Relaxed structures: I4/mcm W5Si3(100) on Im-3m Ta(100)

2 cells of W5Si3(100) on 9 of Ta(100), with [001] along [001]; the film is strained by +3.0% and +0.3% in the plane and −1.0% along its normal. The learned potential PET-MAD placed the film on the substrate, for up to three pairs of terminations. DFT then relaxed up to 6 Å on each side of the interface, with the rest of the substrate held and the rest of the film rigid, and the same atoms of each slab alone.

The interface (36 Si, 63 Ta and 60 W atoms), relaxed in r2SCAN+rVV10:
159
Lattice="9.8821 0 0 0 9.8821 0 0 0 38.4" pbc="T T F"
Ta 3.288 -0.001 6.669
Ta 6.582 -0.001 6.669
Ta 9.876 -0.001 6.669
Ta 3.288 3.293 6.669
Ta 6.582 3.293 6.669
Ta 9.876 3.293 6.669
Ta 3.288 6.587 6.669
Ta 6.582 6.587 6.669
Ta 9.876 6.587 6.669
Ta 1.643 1.644 8.109
Ta 4.937 1.644 8.109
Ta 8.231 1.644 8.109
Ta 1.643 4.938 8.109
Ta 4.937 4.938 8.109
Ta 8.231 4.938 8.109
Ta 1.643 8.232 8.109
Ta 4.937 8.232 8.109
Ta 8.231 8.232 8.109
Ta 3.292 3.292 9.775
Ta 6.586 3.292 9.775
Ta 9.88 3.292 9.775
Ta 3.292 6.586 9.775
Ta 6.586 6.586 9.775
Ta 9.88 6.586 9.775
Ta 3.292 9.88 9.775
Ta 6.586 9.88 9.775
Ta 9.88 9.88 9.775
Ta 1.647 1.647 11.453
Ta 4.941 1.647 11.453
Ta 8.235 1.647 11.453
Ta 1.647 4.941 11.453
Ta 4.941 4.941 11.453
Ta 8.235 4.941 11.453
Ta 1.647 8.235 11.453
Ta 4.941 8.235 11.453
Ta 8.235 8.235 11.453
Ta 3.221 0.149 12.894
Ta 6.776 0.148 12.922
Ta 9.744 3.17 13.053
Ta 6.69 3.278 13.141
Ta 9.735 6.522 13.078
Ta 6.549 6.555 13.085
Ta 3.204 3.301 13.164
Ta 3.393 6.605 13.223
Ta 0.099 9.76 13.292
Ta 5.118 8.924 14.349
Ta 4.876 1.677 14.822
Ta 1.063 4.449 14.819
Ta 5.167 4.539 14.792
Ta 8.044 8.226 14.752
Ta 8.257 1.582 14.895
Ta 1.614 1.548 14.95
Ta 2.597 8.697 15.184
Ta 8.05 5.136 15.407
Ta 0.499 7.143 15.717
Ta 3.071 5.597 15.912
Ta 5.582 7.153 15.887
Ta 9.759 9.707 16.585
Ta 3.138 2.968 16.804
Ta 6.412 2.754 16.909
Ta 6.943 9.862 16.909
Ta 9.626 2.661 17.022
Ta 4.05 0.239 17.158
W 8.037 7.103 17.475
W 0.621 5.31 17.552
W 5.539 5.354 17.602
W 3.038 7.398 17.647
Si 8.022 4.575 18.202
Si 0.556 7.841 18.385
Si 5.571 7.992 18.377
Si 3.083 4.857 18.497
W 8.114 8.983 19.32
W 0.717 3.568 19.411
W 5.516 3.579 19.414
Si 6.829 1.349 19.499
W 3.116 9.039 19.534
Si 9.326 1.349 19.683
Si 1.893 1.352 19.797
Si 4.334 1.365 19.777
W 9.273 6.2 20.026
W 6.812 6.251 20.011
W 1.853 6.341 20.135
W 4.342 6.386 20.105
W 8.044 3.513 20.643
W 3.11 3.526 20.733
W 0.627 9.069 20.71
W 5.655 9.077 20.692
Si 5.575 4.647 21.648
Si 8.062 7.934 21.605
Si 0.626 4.616 21.66
Si 3.103 7.971 21.707
W 8.047 0.643 22.045
W 5.627 2.063 22.043
W 3.142 0.672 22.076
W 0.616 2.039 22.066
W 3.117 5.498 22.636
W 8.048 5.505 22.609
W 0.624 7.095 22.625
W 5.606 7.103 22.62
Si 8.055 3 23.114
Si 0.647 9.594 23.15
Si 5.588 9.603 23.138
Si 3.119 3.003 23.158
W 0.645 4.101 24.036
W 5.586 4.101 24.036
W 3.116 8.505 24.03
W 8.057 8.505 24.03
W 1.881 1.36 24.736
W 4.351 1.36 24.737
W 6.822 1.36 24.736
W 9.292 1.36 24.737
Si 1.881 6.303 24.738
Si 4.351 6.303 24.739
Si 6.822 6.303 24.738
Si 9.292 6.303 24.739
W 3.113 4.097 25.439
W 8.054 4.097 25.439
W 0.649 8.507 25.444
W 5.59 8.507 25.444
Si 0.643 3.016 26.336
Si 5.585 3.016 26.336
Si 3.118 9.586 26.337
Si 8.059 9.586 26.337
W 0.646 5.523 26.847
W 5.587 5.523 26.847
W 3.117 7.083 26.852
W 8.058 7.083 26.852
W 0.647 0.671 27.418
W 5.588 0.671 27.418
W 3.114 2.05 27.415
W 8.055 2.05 27.415
Si 3.116 4.619 27.827
Si 8.057 4.619 27.827
Si 0.651 7.983 27.83
Si 5.592 7.983 27.83
W 0.645 3.55 28.795
W 5.586 3.55 28.795
W 3.116 9.058 28.8
W 8.057 9.058 28.8
W 1.883 6.297 29.404
W 4.354 6.301 29.4
W 6.824 6.297 29.404
W 9.295 6.301 29.4
Si 1.88 1.363 29.743
Si 4.349 1.363 29.742
Si 6.821 1.363 29.743
Si 9.29 1.363 29.742
W 3.119 3.643 30.121
W 8.061 3.643 30.121
W 0.645 8.964 30.121
W 5.586 8.964 30.121
Si 0.644 4.49 31.148
Si 5.585 4.49 31.148
Si 3.12 8.105 31.145
Si 8.061 8.105 31.145
W 3.116 5.662 31.761
W 8.057 5.662 31.761
W 0.644 6.94 31.762
W 5.585 6.94 31.762

The strained slab of I4/mcm W5Si3(100) alone (36 Si and 60 W atoms), relaxed in r2SCAN+rVV10:
96
Lattice="9.8821 0 0 0 9.8821 0 0 0 28" pbc="T T F"
W 0.649 5.591 7.019
W 5.59 5.591 7.019
W 3.12 7.019 7.019
W 8.061 7.019 7.019
Si 3.12 4.526 7.503
Si 8.061 4.526 7.503
Si 0.65 8.084 7.504
Si 5.591 8.084 7.504
W 0.649 3.614 8.647
W 5.59 3.614 8.647
W 3.12 8.994 8.646
W 8.061 8.994 8.646
Si 1.884 1.363 9.009
Si 4.356 1.363 9.01
Si 6.825 1.363 9.009
Si 9.297 1.363 9.01
W 1.885 6.303 9.298
W 4.355 6.303 9.298
W 6.826 6.303 9.298
W 9.296 6.303 9.298
W 3.12 3.575 9.945
W 8.061 3.575 9.945
W 0.65 9.033 9.945
W 5.591 9.033 9.945
Si 0.65 4.628 10.895
Si 5.591 4.628 10.895
Si 3.12 7.979 10.892
Si 8.061 7.979 10.892
W 3.12 0.676 11.353
W 8.061 0.676 11.353
W 0.65 2.05 11.354
W 5.591 2.05 11.354
W 3.12 5.524 11.879
W 8.061 5.524 11.879
W 0.649 7.083 11.879
W 5.59 7.083 11.879
Si 3.12 3.016 12.405
Si 8.062 3.016 12.405
Si 0.649 9.591 12.405
Si 5.59 9.591 12.406
W 0.649 4.103 13.3
W 5.59 4.103 13.3
W 3.12 8.507 13.294
W 8.061 8.507 13.294
W 1.885 1.363 14
W 4.355 1.363 14
W 6.826 1.363 14
W 9.296 1.363 14
Si 1.885 6.306 14.001
Si 4.355 6.306 14.003
Si 6.826 6.306 14.001
Si 9.296 6.306 14.003
W 3.117 4.1 14.702
W 8.058 4.1 14.702
W 0.653 8.51 14.707
W 5.594 8.51 14.707
Si 0.647 3.019 15.599
Si 5.589 3.019 15.599
Si 3.122 9.588 15.6
Si 8.063 9.588 15.6
W 0.65 5.525 16.11
W 5.591 5.525 16.11
W 3.121 7.085 16.115
W 8.062 7.085 16.115
W 0.651 0.674 16.681
W 5.592 0.674 16.681
W 3.118 2.053 16.678
W 8.059 2.053 16.678
Si 3.12 4.621 17.091
Si 8.061 4.621 17.091
Si 0.655 7.986 17.093
Si 5.596 7.986 17.093
W 0.649 3.553 18.058
W 5.59 3.553 18.058
W 3.12 9.061 18.063
W 8.061 9.061 18.063
W 1.887 6.3 18.668
W 4.358 6.303 18.663
W 6.828 6.3 18.668
W 9.299 6.303 18.663
Si 1.884 1.366 19.006
Si 4.353 1.366 19.005
Si 6.825 1.366 19.006
Si 9.294 1.366 19.005
W 3.123 3.646 19.384
W 8.065 3.646 19.384
W 0.649 8.967 19.384
W 5.59 8.967 19.384
Si 0.648 4.493 20.411
Si 5.589 4.493 20.411
Si 3.124 8.108 20.408
Si 8.065 8.108 20.408
W 3.12 5.665 21.025
W 8.061 5.665 21.025
W 0.648 6.942 21.025
W 5.589 6.942 21.025
